Relaxed surfaces of MgSbPt (F-43m)

Miller indices refer to the conventional cell with roughly a = 6.3 Å. A slab's termination, or an adsorbate's site, needn't be the most stable one. Unless it was free, the lattice is the bulk crystal's, which may come from another functional.

A (110) slab (4 Mg, 4 Pt and 4 Sb atoms), relaxed in RPBE:
12
Lattice="4.5298 0 0 0 6.4061 0 0 0 21.1147" pbc="T T F"
Sb 0 3.164 7.036
Mg 0 0.113 7.346
Pt 2.265 1.687 7.377
Pt 0 4.707 9.356
Sb 2.265 6.358 9.431
Mg 2.265 3.188 9.512
Mg 0 6.392 11.603
Sb 0 3.155 11.683
Pt 2.265 1.504 11.759
Pt 0 4.89 13.738
Mg 2.265 3.316 13.769
Sb 2.265 6.367 14.078

A (110) slab with C added as an adsorbate (1 C, 8 Mg, 8 Pt and 8 Sb atoms), relaxed in RPBE with the first 12 atoms held:
25
Lattice="4.5298 6.4061 0 -4.5298 6.4061 0 0 0 21.1147" pbc="T T F"
Sb 0 3.164 5.786
Sb 0 9.57 5.786
Mg 0 0.113 6.096
Mg 0 6.519 6.096
Pt -2.265 8.093 6.127
Pt 2.265 8.093 6.127
Pt 0 4.707 8.106
Pt 0 11.113 8.106
Sb -2.265 6.358 8.181
Sb 2.265 6.358 8.181
Mg -2.265 9.595 8.262
Mg 2.265 9.595 8.262
Mg 0.025 6.371 10.393
Mg 4.504 6.371 10.393
Pt -2.265 7.859 10.429
Sb 0.059 3.147 10.453
Pt 2.265 7.991 10.48
Sb -0.059 9.553 10.453
Mg -2.265 3.508 12.378
Pt 0.284 4.881 12.58
Pt -0.284 11.287 12.58
Sb -2.265 6.252 12.83
Mg -2.265 9.108 12.763
C 2.265 4.817 12.981
Sb 2.265 6.962 13.087

A (110) slab with C added as an adsorbate (1 C, 8 Mg, 8 Pt and 8 Sb atoms), relaxed in RPBE with the first 12 atoms held:
25
Lattice="4.5298 6.4061 0 -4.5298 6.4061 0 0 0 21.1147" pbc="T T F"
Sb 0 3.164 5.786
Sb 0 9.57 5.786
Mg 0 0.113 6.096
Mg 0 6.519 6.096
Pt -2.265 8.093 6.127
Pt 2.265 8.093 6.127
Pt 0 4.707 8.106
Pt 0 11.113 8.106
Sb -2.265 6.358 8.181
Sb 2.265 6.358 8.181
Mg -2.265 9.595 8.262
Mg 2.265 9.595 8.262
Sb 0 2.98 10.268
Mg 0 12.727 10.338
Sb 0 9.531 10.435
Mg 0 6.3 10.499
Pt -2.248 7.89 10.498
Pt 2.248 7.89 10.498
C 0 3.595 12.369
Pt 0 11.275 12.493
Mg -2.242 3.326 12.576
Mg 2.242 3.326 12.576
Sb -2.398 6.558 12.912
Sb 2.398 6.558 12.912
Pt 0 5.356 13.034

A (110) slab (8 Mg, 8 Pt and 8 Sb atoms), relaxed in RPBE with the first 12 atoms held:
24
Lattice="4.5298 6.4061 0 -4.5298 6.4061 0 0 0 21.1147" pbc="T T F"
Sb 0 3.164 5.786
Sb 0 9.57 5.786
Mg 0 0.113 6.096
Mg 0 6.519 6.096
Pt -2.265 8.093 6.127
Pt 2.265 8.093 6.127
Pt 0 4.707 8.106
Pt 0 11.113 8.106
Sb -2.265 6.358 8.181
Sb 2.265 6.358 8.181
Mg -2.265 9.595 8.262
Mg 2.265 9.595 8.262
Mg 0 6.394 10.349
Mg 0 12.801 10.349
Sb 0 3.16 10.43
Sb 0 9.566 10.43
Pt -2.265 7.907 10.512
Pt 2.265 7.907 10.514
Mg -2.265 3.329 12.507
Mg 2.265 3.324 12.509
Pt 0 4.9 12.485
Pt 0 11.306 12.485
Sb -2.265 6.367 12.83
Sb 2.265 6.364 12.828

A (110) slab with CH3 added as an adsorbate (1 C, 3 H, 8 Mg, 8 Pt and 8 Sb atoms), relaxed in RPBE with the first 12 atoms held:
28
Lattice="4.5298 6.4061 0 -4.5298 6.4061 0 0 0 21.1147" pbc="T T F"
Sb 0 3.164 5.786
Sb 0 9.57 5.786
Mg 0 0.113 6.096
Mg 0 6.519 6.096
Pt -2.265 8.093 6.127
Pt 2.265 8.093 6.127
Pt 0 4.707 8.106
Pt 0 11.113 8.106
Sb -2.265 6.358 8.181
Sb 2.265 6.358 8.181
Mg -2.265 9.595 8.262
Mg 2.265 9.595 8.262
Mg -4.515 6.4 10.334
Mg -0.015 6.4 10.334
Sb 0.007 3.15 10.433
Sb -0.007 9.557 10.433
Pt -2.265 7.91 10.512
Pt 2.265 7.925 10.505
Mg -2.265 3.416 12.413
Mg 2.265 3.304 12.526
Pt -0.009 4.908 12.491
Pt 0.009 11.315 12.491
Sb 2.265 6.342 12.756
Sb -2.265 6.394 12.835
C 2.265 7.493 14.671
H 1.357 8.108 14.737
H 3.173 8.108 14.737
H 2.265 6.767 15.493

A (110) slab with CH3 added as an adsorbate (1 C, 3 H, 8 Mg, 8 Pt and 8 Sb atoms), relaxed in RPBE with the first 12 atoms held:
28
Lattice="4.5298 6.4061 0 -4.5298 6.4061 0 0 0 21.1147" pbc="T T F"
Sb 0 3.164 5.786
Sb 0 9.57 5.786
Mg 0 0.113 6.096
Mg 0 6.519 6.096
Pt -2.265 8.093 6.127
Pt 2.265 8.093 6.127
Pt 0 4.707 8.106
Pt 0 11.113 8.106
Sb -2.265 6.358 8.181
Sb 2.265 6.358 8.181
Mg -2.265 9.595 8.262
Mg 2.265 9.595 8.262
Mg -4.523 6.401 10.326
Sb -0.023 3.152 10.442
Sb -0.002 9.536 10.415
Mg 0.006 6.278 10.497
Pt -2.242 7.918 10.5
Pt 2.254 7.882 10.479
Pt -0.03 11.298 12.443
Mg 2.257 3.27 12.559
Mg 2.192 9.591 12.579
Sb -2.197 6.241 12.691
Pt -0.057 4.629 12.783
Sb 2.243 6.353 12.775
H 0.482 2.302 14.417
C 0.766 3.364 14.427
H 1.832 3.425 14.742
H 0.24 3.845 15.261
